Relaxed surfaces of LaPt2Fe3 (P6/mmm)

Miller indices refer to the conventional cell with roughly a = 5.4 Å, c = 4.2 Å. A slab's termination, or an adsorbate's site, needn't be the most stable one. Unless it was free, the lattice is the bulk crystal's, which may come from another functional.

A (10-10) slab (18 Fe, 6 La and 12 Pt atoms), relaxed in r2SCAN with the first 12 atoms held:
36
Lattice="5.2889 0 0 0 8.6096 0 0 0 27.8543" pbc="T T F"
Pt 2.644 0 12.4
Pt 2.644 4.305 12.4
Fe 1.322 2.152 13.164
Fe 3.967 2.152 13.164
Fe 1.322 6.457 13.164
Fe 3.967 6.457 13.164
Pt 0 0 13.927
Pt 0 4.305 13.927
La 2.644 0 15.454
Fe 0 2.152 15.454
La 2.644 4.305 15.454
Fe 0 6.457 15.454
Pt 0 0 8.087
Pt 0 4.305 8.087
Fe 1.322 2.152 8.566
Fe 3.967 2.152 8.566
Fe 1.322 6.457 8.566
Fe 3.967 6.457 8.566
Pt 2.644 0 9.197
Pt 2.644 4.305 9.197
Fe 2.644 2.152 10.829
Fe 2.644 6.457 10.829
La 0 0 10.87
La 0 4.305 10.87
Pt 0 0 17.028
Pt 0 4.305 17.028
Fe 1.321 2.152 17.737
Fe 3.968 2.152 17.737
Fe 1.321 6.457 17.737
Fe 3.968 6.457 17.737
Pt 2.644 0 18.579
Pt 2.644 4.305 18.579
Fe 2.644 2.152 19.756
Fe 2.644 6.457 19.756
La 0 0 19.952
La 0 4.305 19.952

A (11-20) slab (24 Fe, 8 La and 16 Pt atoms), relaxed in r2SCAN:
48
Lattice="8.6096 0 0 0 9.1607 0 0 0 26.2179" pbc="T T F"
Fe 2.152 2.153 8
Fe 6.457 2.153 8
Pt 0 1.508 9.024
Pt 4.305 1.508 9.024
La 0 4.65 9.128
La 4.305 4.65 9.128
Fe 2.152 9.139 9.177
Fe 6.457 9.139 9.177
Pt 0 7.717 9.33
Pt 4.305 7.717 9.33
Fe 2.152 2.297 10.374
Fe 6.457 2.297 10.374
Fe 2.152 6.862 10.551
Fe 6.457 6.862 10.551
Pt 0 3.088 11.702
Pt 4.305 3.088 11.702
Fe 2.152 4.607 11.728
Fe 6.457 4.607 11.728
La 0 0.005 11.796
La 4.305 0.005 11.796
Pt 0 6.07 11.829
Pt 4.305 6.07 11.829
Fe 2.152 2.287 13.07
Fe 6.457 2.287 13.07
Fe 2.152 6.868 13.148
Fe 6.457 6.868 13.148
Pt 0 1.49 14.389
Pt 4.305 1.49 14.389
La 0 4.586 14.422
La 4.305 4.586 14.422
Fe 2.152 0.027 14.49
Fe 6.457 0.027 14.49
Pt 0 7.668 14.516
Pt 4.305 7.668 14.516
Fe 2.152 2.282 15.667
Fe 6.457 2.282 15.667
Fe 2.152 6.878 15.844
Fe 6.457 6.878 15.844
Pt 0 3.137 16.888
Pt 4.305 3.137 16.888
Fe 2.152 4.558 17.041
Fe 6.457 4.558 17.041
La 0 0.069 17.09
La 4.305 0.069 17.09
Pt 0 6.088 17.194
Pt 4.305 6.088 17.194
Fe 2.152 6.733 18.218
Fe 6.457 6.733 18.218

A (11-21) slab (30 Fe, 10 La and 20 Pt atoms), relaxed in r2SCAN:
60
Lattice="9.1607 0 0 0 10.1043 0 0 0 26.9063" pbc="T T F"
Fe 0 3.318 8.067
La 0 0.101 8.933
La 4.58 5.057 8.883
Pt 1.607 5.034 8.969
Pt 7.553 5.034 8.969
Pt 3.035 10.052 9.01
Pt 6.126 10.052 9.01
Fe 2.329 2.455 9.075
Fe 6.832 2.455 9.075
Fe 2.159 7.548 9.114
Fe 7.002 7.548 9.114
Fe 4.58 1.864 9.993
Fe 0 6.896 10.024
Fe 2.302 1.18 11.168
Fe 6.858 1.18 11.168
La 0 3.697 11.165
Pt 3.11 3.727 11.191
Pt 6.051 3.727 11.191
Fe 2.316 6.243 11.172
Fe 6.845 6.243 11.172
Pt 1.469 8.784 11.242
La 4.58 8.762 11.167
Pt 7.691 8.784 11.242
Fe 0 0.504 12.343
Fe 4.58 5.551 12.313
Fe 2.301 4.805 13.443
Fe 6.86 4.805 13.443
Pt 1.555 2.283 13.453
La 4.58 2.284 13.453
Pt 7.606 2.283 13.453
La 0 7.336 13.453
Pt 3.047 7.336 13.453
Pt 6.114 7.336 13.453
Fe 2.301 9.867 13.463
Fe 6.859 9.867 13.463
Fe 0 4.063 14.563
Fe 4.58 9.12 14.594
Pt 3.11 0.84 15.715
Pt 6.051 0.84 15.715
La 0 0.87 15.741
Fe 2.302 3.387 15.738
Fe 6.858 3.387 15.738
Pt 1.469 5.887 15.664
La 4.58 5.909 15.739
Pt 7.692 5.887 15.664
Fe 2.316 8.429 15.735
Fe 6.845 8.429 15.735
Fe 4.58 2.704 16.913
Fe 0 7.775 16.882
Fe 2.329 2.112 17.831
Fe 6.832 2.112 17.831
Fe 2.159 7.124 17.792
Fe 7.002 7.124 17.792
Pt 3.034 4.619 17.896
Pt 6.126 4.619 17.896
Pt 1.607 9.637 17.937
Pt 7.553 9.637 17.937
La 0 4.466 17.974
La 4.58 9.615 18.023
Fe 0 1.249 18.839

A (20-21) slab (36 Fe, 12 La and 24 Pt atoms), relaxed in r2SCAN:
72
Lattice="10.1043 0 0 -2.7684 10.2092 0 0 0 27.7711" pbc="T T F"
La 7.188 10.168 7.975
Pt 3.641 3.723 8.567
Pt 2.215 8.819 8.628
Fe 6.169 3.102 8.884
Fe 5.502 5.539 8.892
Fe 6.897 0.4 8.985
Fe 1.09 3.013 9.033
Fe -0.324 8.151 9.04
Fe 4.76 8.242 8.98
Pt 8.667 2.337 9.123
Pt 7.262 7.463 9.13
La 3.72 1.009 9.778
La 2.322 6.107 9.756
Pt 7.492 4.766 10.396
Pt 6.018 9.854 10.623
Fe 0.484 1.535 10.796
Fe -0.198 4.039 10.787
Fe 4.895 4.065 10.773
Fe -0.916 6.617 10.795
Fe -1.59 9.126 10.8
Fe 3.439 9.144 10.876
Pt 2.372 3.391 11.25
Pt 0.946 8.47 11.275
La 7.356 2.032 11.838
La 5.978 7.064 11.845
Pt 2.234 0.607 12.465
Pt 0.869 5.715 12.473
Fe 4.786 0 12.889
Fe 4.125 2.414 12.895
Fe 8.434 5.033 12.9
Fe 3.389 5.111 12.916
Fe 2.747 7.512 12.907
Fe 7.077 10.131 12.977
Pt 5.877 4.328 13.18
Pt 4.512 9.45 13.204
La 0.901 2.998 13.879
La -0.486 8.074 13.892
Pt 6.008 1.622 14.567
Pt 4.643 6.744 14.591
Fe 3.443 0.941 14.794
Fe 8.502 0.864 14.881
Fe 7.772 3.56 14.864
Fe 2.085 6.039 14.871
Fe 7.13 5.961 14.855
Fe 6.395 8.658 14.876
Pt 0.95 0.256 15.305
Pt -0.453 5.357 15.298
La 4.541 4.009 15.926
La 3.164 9.041 15.933
Pt -0.531 2.603 16.496
Pt -1.957 7.681 16.521
Fe 7.08 1.927 16.894
Fe 2.006 1.948 16.97
Fe 1.331 4.455 16.976
Fe 0.613 7.033 16.984
Fe 5.625 7.006 16.998
Fe -0.068 9.537 16.975
Pt 4.501 1.219 17.147
Pt 3.027 6.307 17.375
La 8.198 4.966 18.015
La 6.8 10.064 17.992
Pt 3.257 3.61 18.642
Pt 1.853 8.736 18.647
Fe 0.74 2.921 18.731
Fe -0.674 8.059 18.738
Fe 6.391 0.466 18.788
Fe 5.76 2.831 18.789
Fe 5.017 5.534 18.879
Fe 4.351 7.971 18.885
Pt 8.305 2.253 19.143
Pt 6.878 7.35 19.204
La 3.332 0.905 19.796

A (21-30) slab (36 Fe, 12 La and 24 Pt atoms), relaxed in r2SCAN:
72
Lattice="8.6096 0 0 0 13.9932 0 0 0 26.0273" pbc="T T F"
Fe 6.451 2.313 8.031
La 4.298 8.724 7.982
Pt 4.316 5.967 8.609
Fe 2.135 4.528 8.738
Pt 0.004 5.971 8.694
Fe 6.481 4.578 8.792
Fe 2.108 11.33 8.892
Fe 6.498 11.339 8.884
Pt 0.06 3.043 8.985
Pt 4.238 3.076 8.976
La 4.314 0.056 9.464
La 8.594 0.058 9.47
Fe 2.147 6.956 9.698
Fe 6.479 7.022 9.696
Pt 4.317 10.983 9.929
Pt 8.595 10.937 10.08
Fe 6.455 2.553 10.355
Fe 6.458 9.423 10.406
Fe 2.155 9.472 10.399
Fe 2.153 2.552 10.484
Pt 0.031 8.078 10.674
Pt 4.284 8.035 10.818
Fe 2.142 12.016 11.161
Fe 6.463 12.027 11.204
La -0.001 5.003 11.35
La 4.307 4.987 11.353
Pt 4.376 1.962 11.815
Pt 8.537 1.958 11.82
Fe 2.15 0.552 12.032
Fe 6.459 0.44 12.056
Fe 2.124 7.471 12.249
Fe 6.479 7.475 12.204
Pt 0.03 12.988 12.335
Pt 4.27 12.986 12.278
Fe 2.151 2.954 12.94
La 4.302 10.026 13.013
La 8.607 9.964 13.015
Fe 6.456 3.044 13.088
Pt 4.334 7.003 13.692
Pt 8.575 7.005 13.75
Fe 2.174 12.516 13.824
Fe 6.429 12.519 13.779
Fe 6.455 5.445 13.996
Fe 2.154 5.557 13.972
Pt 0.071 4.035 14.212
Pt 4.232 4.039 14.208
La 0.002 1.01 14.675
La 4.304 0.995 14.678
Fe 2.158 7.964 14.823
Fe 6.447 7.974 14.867
Pt 8.589 11.955 15.21
Pt 4.335 11.913 15.354
Fe 6.457 3.446 15.543
Fe 6.46 10.519 15.629
Fe 2.153 10.568 15.622
Fe 2.15 3.445 15.673
Pt 4.29 9.054 15.948
Pt 0.012 9.008 16.099
Fe 2.174 12.968 16.332
Fe 6.452 13.035 16.33
La 0.008 5.941 16.564
La 4.29 5.94 16.557
Pt 4.365 2.954 17.043
Pt 8.543 2.921 17.052
Fe 2.193 8.652 17.144
Fe 6.413 8.66 17.135
Fe 2.177 1.42 17.236
Pt 4.309 0.026 17.334
Fe 6.44 1.47 17.29
Pt 0.012 0.03 17.419
Fe 2.146 3.684 17.997
La 8.603 11.267 18.045

A (21-31) slab (42 Fe, 14 La and 28 Pt atoms), relaxed in r2SCAN:
84
Lattice="10.1043 0 0 -4.5675 12.8512 0 0 0 26.8833" pbc="T T F"
Fe 2.3 11.807 8.003
Pt 4.269 10.241 8.205
Pt 6.47 3.796 8.302
La 0.013 0.02 8.623
Fe 3.921 3.349 8.631
La -2.271 6.417 8.638
Fe 1.621 9.638 8.713
Fe -3.343 9.686 8.842
Fe -1.055 3.289 8.858
Pt 1.46 2.678 9.142
Pt -0.838 9.054 9.173
Fe 3.214 0.824 9.498
Fe 0.951 7.199 9.521
Pt 0.328 11.78 9.587
Pt 2.694 5.312 9.723
La 6.382 1.578 10.135
La 4.102 7.97 10.134
Fe 0.217 4.798 10.19
Fe -2.088 11.197 10.189
Fe 2.941 11.195 10.189
Fe 5.256 4.764 10.278
Pt 5.466 10.705 10.828
Pt 7.8 4.3 10.862
Fe -0.459 2.353 10.979
Fe -2.763 8.781 10.977
Pt 1.375 0.457 11.288
Pt -0.916 6.902 11.304
La 2.76 3.158 11.812
Fe 6.668 6.416 11.801
La 0.467 9.601 11.825
Fe 4.395 12.833 11.801
Fe 1.66 6.407 11.891
Fe -0.609 12.818 11.873
Pt 1.923 12.263 12.335
Pt 4.192 5.857 12.379
Fe 5.974 3.923 12.694
Fe 3.682 10.336 12.703
Pt 7.818 2.059 12.863
Pt 5.535 8.487 12.86
Fe 0.243 1.518 13.433
Fe 5.292 1.496 13.441
La -0.9 4.741 13.442
Fe 3.014 7.986 13.443
La -3.183 11.166 13.442
Fe -2.042 7.964 13.451
Pt 2.77 0.994 14.024
Pt 0.488 7.422 14.021
Fe 2.331 5.558 14.19
Fe 0.056 11.996 14.181
Pt 4.113 3.624 14.505
Pt 1.815 10.07 14.549
Fe 6.645 3.074 14.993
Fe 4.347 9.514 15.01
Fe 1.637 3.065 15.083
La 5.545 6.323 15.072
Fe -0.657 9.499 15.083
La 3.271 12.731 15.059
Pt -0.883 2.579 15.58
Pt -3.174 9.025 15.596
Fe 0.964 0.7 15.907
Fe -1.34 7.128 15.905
Pt 0.506 5.181 16.022
Pt -1.729 11.627 16.055
Fe 3.049 4.717 16.606
Fe 8.089 4.683 16.694
La 1.923 7.904 16.749
Fe 0.797 11.137 16.695
Fe 5.826 11.135 16.695
La 4.204 1.511 16.75
Pt 5.611 4.169 17.161
Pt 3.409 10.553 17.296
Fe 7.354 2.282 17.363
Fe 5.091 8.657 17.385
Pt 9.143 0.428 17.711
Pt 6.845 6.803 17.742
Fe -0.745 6.192 18.026
Fe -3.024 12.646 18.042
La 0.472 3.064 18.246
Fe 2.117 12.695 18.171
Fe 4.384 6.133 18.253
La -1.812 9.461 18.261
Pt 1.835 5.685 18.582
Pt -0.531 12.092 18.679
Fe 1.438 10.526 18.881

A (30-31) slab (48 Fe, 16 La and 32 Pt atoms), relaxed in r2SCAN:
96
Lattice="5.2889 0 0 0 27.4051 0 0 0 27.1517" pbc="T T F"
Fe 2.644 5.791 8.044
La 0 8.082 8.54
Pt 2.644 3.351 8.647
Pt 2.644 12.676 8.627
Fe 1.232 1.208 8.672
Fe 4.057 1.208 8.672
Fe 1.392 14.982 8.657
Fe 3.897 14.982 8.657
La 2.644 21.722 8.651
Pt 0 26.302 8.671
Pt 0 17.177 8.79
Fe 2.644 10.207 9.465
Fe 0 23.834 9.539
Pt 2.644 7.67 9.717
Pt 0 3.131 9.902
Fe 1.331 5.302 9.917
Fe 3.958 5.302 9.917
La 0 12.251 9.919
Pt 2.644 16.875 9.877
Pt 0 21.283 9.883
Fe 1.345 19.055 9.95
Fe 3.944 19.055 9.95
La 2.644 25.913 9.969
Fe 2.644 14.259 10.644
Fe 0 0.514 10.676
Pt 0 7.108 11.302
Fe 1.348 9.398 11.333
Fe 3.941 9.398 11.333
La 2.644 2.53 11.41
La 0 16.263 11.433
Pt 2.644 20.821 11.42
Fe 1.303 23.093 11.408
Fe 3.986 23.093 11.408
Pt 2.644 11.762 11.52
Pt 0 25.433 11.566
Fe 0 4.529 12.166
Fe 2.644 18.243 12.186
Pt 0 1.938 12.826
La 2.644 6.614 12.787
Pt 0 11.111 12.798
Pt 2.644 15.648 12.811
Fe 1.24 13.435 12.901
Fe 4.049 13.435 12.901
La 0 20.299 12.866
Pt 2.644 24.802 12.858
Fe 1.391 27.123 12.942
Fe 3.898 27.123 12.942
Fe 0 8.611 13.526
Fe 2.644 22.316 13.628
Fe 1.254 3.804 14.212
Fe 4.035 3.804 14.212
Pt 2.644 1.584 14.327
Pt 0 6.125 14.296
La 2.644 10.628 14.287
Pt 0 15.279 14.343
Fe 1.405 17.492 14.253
Fe 3.884 17.492 14.253
Pt 2.644 19.816 14.356
La 0 24.313 14.367
Fe 0 12.684 14.968
Fe 2.644 26.397 14.987
Pt 2.644 5.494 15.587
Pt 0 19.165 15.634
La 0 0.992 15.744
Fe 1.341 7.834 15.746
Fe 3.948 7.834 15.746
Pt 0 10.105 15.733
La 2.644 14.664 15.72
Fe 1.296 21.529 15.82
Fe 3.993 21.529 15.82
Pt 2.644 23.819 15.851
Fe 2.644 3.008 16.478
Fe 0 16.667 16.51
La 0 5.014 17.185
Fe 1.299 11.872 17.204
Fe 3.99 11.872 17.204
La 2.644 18.676 17.234
Fe 1.314 25.625 17.237
Fe 3.975 25.625 17.237
Pt 2.644 0.39 17.251
Pt 2.644 9.644 17.271
Pt 0 14.051 17.276
Pt 0 23.257 17.436
Fe 2.644 7.092 17.614
Fe 0 20.72 17.689
Pt 2.644 13.749 18.364
Pt 0 0.17 18.507
Fe 1.412 2.314 18.482
Fe 3.877 2.314 18.482
Pt 2.644 4.625 18.482
La 0 9.205 18.502
Fe 1.253 15.945 18.497
Fe 4.036 15.945 18.497
Pt 0 18.251 18.527
La 2.644 22.845 18.613
Fe 0 25.136 19.11

A (10-11) slab (24 Fe, 8 La and 16 Pt atoms), relaxed in r2SCAN:
48
Lattice="5.2889 0 0 0 12.5715 0 0 0 28.1874" pbc="T T F"
Fe 2.644 1.396 8.025
Pt 2.644 3.97 8.435
Pt 0 10.512 8.575
La 0 3.027 9.34
La 2.644 9.236 9.267
Fe 1.365 12.446 9.344
Fe 3.923 12.446 9.344
Fe 1.417 6.038 9.487
Fe 3.872 6.038 9.487
Pt 0 8.072 10.278
Pt 2.644 1.86 10.543
Fe 2.644 4.452 10.958
Fe 0 10.633 11.063
Pt 0 0.727 11.393
Pt 2.644 7.125 11.506
La 0 5.92 12.502
Fe 1.269 9.086 12.462
Fe 4.02 9.086 12.462
La 2.644 12.202 12.549
Fe 1.248 2.743 12.551
Fe 4.041 2.743 12.551
Pt 2.644 4.745 13.525
Pt 0 11.129 13.63
Fe 0 1.13 14.055
Fe 2.644 7.326 14.132
Pt 2.644 9.898 14.558
Pt 0 3.71 14.663
Fe 1.397 5.713 15.636
Fe 3.892 5.713 15.636
La 0 8.825 15.639
La 2.644 2.536 15.685
Fe 1.375 11.941 15.725
Fe 3.913 11.941 15.725
Pt 0 1.33 16.681
Pt 2.644 7.729 16.794
Fe 2.644 10.395 17.124
Fe 0 4.004 17.23
Pt 0 6.595 17.644
Pt 2.644 0.384 17.91
Fe 1.227 2.418 18.701
Fe 4.062 2.418 18.701
La 2.644 5.429 18.847
Fe 1.278 8.581 18.843
Fe 4.011 8.581 18.843
La 0 11.791 18.92
Pt 2.644 10.514 19.613
Pt 0 4.485 19.753
Fe 0 7.06 20.162
